Relaxed surfaces of Na4B3Si3O12Br (P-43n)

Miller indices refer to the conventional cell with roughly a = 8.4 Å. A slab's termination, or an adsorbate's site, needn't be the most stable one. Unless it was free, the lattice is the bulk crystal's, which may come from another functional.

A (110) slab (12 B, 4 Br, 16 Na, 48 O and 12 Si atoms), relaxed in r2SCAN+rVV10:
92
Lattice="8.3377 0 0 0 11.7913 0 0 0 26.6113" pbc="T T F"
Na 2.271 8.05 6.867
Na 6.845 8.267 6.974
Br 0.02 5.898 7.067
O 4.616 8.345 7.402
O 0.532 9.336 7.478
O 7.755 0.409 8.415
O 3.569 5.657 8.638
B 4.323 8.095 8.639
B 0.187 9.688 8.668
O 2.987 8.211 9.119
O 7.155 9.625 9.106
Si 8.11 1.675 9.191
Na 5.723 11.636 9.161
Si 3.924 4.325 9.287
O 7.044 2.82 9.381
O 2.886 3.133 9.36
Na 1.407 5.938 9.373
O 5.287 7.83 9.68
O 1.093 9.983 9.758
O 1.101 1.768 10.053
O 5.262 4.153 10.112
Si 2.138 8.861 10.308
Si 6.318 8.926 10.287
B 2.026 2.827 10.509
B 6.201 3.099 10.537
O 5.476 1.881 10.94
O 1.295 4.028 10.936
Na 5.876 6.109 10.971
O 1.28 7.652 10.979
O 5.442 10.125 10.952
Na 1.627 11.665 11.159
O 7.239 8.207 11.407
O 3.078 9.529 11.445
O 2.833 2.32 11.613
O 7.013 3.599 11.645
O 8.042 5.991 11.585
O 3.84 11.741 11.597
B 0.091 7.389 11.785
B 4.257 10.357 11.79
Si 4.207 1.488 11.886
Si 0.043 4.446 11.896
Br 4.246 5.907 13.196
O 0.427 7.698 13.186
Na 2.659 8.12 13.18
Na 6.85 9.577 13.192
O 4.638 10.057 13.181
Br 0.077 0.011 13.416
O 4.596 1.802 13.425
Na 6.828 2.224 13.431
Na 2.681 3.681 13.419
O 0.469 4.161 13.431
Si 0.038 7.384 14.726
Si 4.212 10.341 14.716
B 4.26 1.493 14.826
B 0.089 4.462 14.821
O 3.874 0.096 15.026
O 8.009 5.845 15.014
O 7.001 8.216 14.998
O 2.844 9.494 14.967
O 3.07 2.311 15.204
O 7.247 3.633 15.166
Na 5.795 5.769 15.452
Na 1.707 0.213 15.641
O 5.449 1.757 15.632
O 1.273 4.229 15.659
O 1.307 7.776 15.671
O 5.464 9.924 15.675
B 6.195 8.723 16.102
B 2.032 8.994 16.074
Si 2.149 3.03 16.324
Si 6.307 2.965 16.304
O 1.093 10.048 16.499
O 5.27 7.663 16.558
O 1.118 1.934 16.931
O 5.262 4.088 16.853
Na 5.576 0.042 17.238
O 2.875 8.716 17.23
O 7.055 9.029 17.251
Si 8.092 10.221 17.324
Si 3.941 7.57 17.42
O 7.156 2.315 17.492
O 2.986 3.729 17.505
Na 1.554 5.741 17.45
B 4.356 3.792 17.943
B 0.154 2.199 17.973
O 7.738 11.553 17.974
O 3.586 6.304 18.196
O 4.701 3.44 19.133
O 0.447 2.449 19.21
Br 4.189 0.002 19.544
Na 2.676 2.371 19.637
Na 6.44 2.154 19.744

A (110) slab (18 B, 6 Br, 24 Na, 72 O and 18 Si atoms), relaxed in r2SCAN+rVV10 with the first 56 atoms held:
138
Lattice="8.3377 0 0 0 11.7913 0 0 0 32.507" pbc="T T F"
O 0.372 7.637 13.229
O 4.54 10.05 13.229
Br 0 0 13.306
Na 6.756 2.237 13.306
Na 2.587 3.659 13.306
Br 4.169 5.896 13.306
Na 2.587 8.133 13.306
Na 6.756 9.554 13.306
O 4.54 1.741 13.382
O 0.372 4.155 13.382
B 4.169 1.474 14.78
B 0 4.422 14.78
Si 0 7.37 14.78
Si 4.169 10.317 14.78
O 3.797 0.076 15.047
O 7.966 5.819 15.047
O 2.992 2.302 15.082
O 7.161 3.594 15.082
O 7.053 8.274 15.158
O 2.884 9.413 15.158
Na 1.582 0 15.543
Na 5.751 5.896 15.543
O 5.346 1.776 15.608
O 1.177 4.119 15.608
O 1.285 7.748 15.684
O 5.454 9.939 15.684
Si 2.084 2.948 16.253
Si 6.253 2.948 16.253
B 2.084 8.843 16.253
B 6.253 8.843 16.253
O 5.454 7.748 16.823
O 1.285 9.939 16.823
O 1.177 1.776 16.899
O 5.346 4.119 16.899
Na 5.751 0 16.964
Na 1.582 5.896 16.964
O 2.884 8.274 17.349
O 7.053 9.413 17.349
O 7.161 2.302 17.425
O 2.992 3.594 17.425
O 7.966 0.076 17.46
O 3.797 5.819 17.46
B 0 1.474 17.727
B 4.169 4.422 17.727
Si 4.169 7.37 17.727
Si 0 10.317 17.727
O 0.372 1.741 19.125
O 4.54 4.155 19.125
Br 4.169 0 19.201
Na 2.587 2.237 19.201
Na 6.756 3.659 19.201
Br 0 5.896 19.201
Na 6.756 8.133 19.201
Na 2.587 9.554 19.201
O 4.54 7.637 19.278
O 0.372 10.05 19.278
Na 2.238 7.941 6.926
Na 6.784 8.15 7.036
Br 8.279 5.768 7.077
O 4.566 8.358 7.477
O 0.464 9.192 7.539
O 7.69 0.373 8.38
O 3.494 5.63 8.527
B 4.277 8.066 8.707
B 0.133 9.603 8.715
Si 8.013 1.662 9.132
Na 5.675 11.534 9.122
Si 3.842 4.309 9.204
O 2.942 8.139 9.195
O 7.107 9.582 9.172
O 6.924 2.79 9.297
O 2.794 3.127 9.301
Na 1.346 5.948 9.367
O 5.247 7.776 9.736
O 1.059 9.945 9.771
O 0.996 1.787 10.004
O 5.161 4.139 10.064
Si 2.079 8.82 10.359
Si 6.259 8.89 10.353
B 1.949 2.819 10.455
B 6.109 3.083 10.467
O 5.4 1.864 10.901
O 1.244 4.031 10.913
O 1.197 7.628 11.012
O 5.363 10.082 10.993
Na 5.76 6.05 11.055
Na 1.567 11.681 11.077
O 2.761 2.279 11.545
O 7.171 8.207 11.497
O 3.005 9.484 11.506
O 6.944 3.597 11.553
O 7.949 5.985 11.571
O 3.762 11.702 11.577
Si 4.135 1.451 11.843
Si 8.304 4.441 11.846
B 0.016 7.367 11.826
B 4.177 10.326 11.826
Si 8.304 1.451 20.664
Si 4.135 4.441 20.661
B 4.184 7.367 20.681
B 0.008 10.326 20.681
O 3.78 5.985 20.936
O 7.931 11.702 20.93
O 6.93 2.279 20.962
O 2.775 3.597 20.954
O 3.003 8.207 21.01
O 7.174 9.484 21.001
Na 5.736 11.681 21.43
Na 1.592 6.05 21.452
O 5.366 7.628 21.495
O 1.194 10.082 21.514
O 1.231 1.864 21.606
O 5.413 4.031 21.594
B 1.94 3.083 22.04
B 6.117 2.819 22.052
Si 6.248 8.82 22.147
Si 2.09 8.89 22.154
O 0.992 4.139 22.443
O 5.164 1.787 22.503
O 5.227 9.945 22.736
O 1.078 7.776 22.771
Na 5.515 5.948 23.14
O 2.755 2.79 23.21
O 6.963 3.127 23.206
Si 8.011 4.309 23.303
O 7.111 8.139 23.312
O 2.938 9.582 23.335
Si 3.845 1.662 23.375
Na 1.506 11.534 23.385
B 0.108 8.066 23.8
B 4.302 9.603 23.792
O 7.663 5.63 23.98
O 3.521 0.373 24.127
O 0.397 8.358 25.03
O 4.633 9.192 24.968
Br 4.11 5.768 25.43
Na 2.615 8.15 25.471
Na 6.407 7.941 25.581
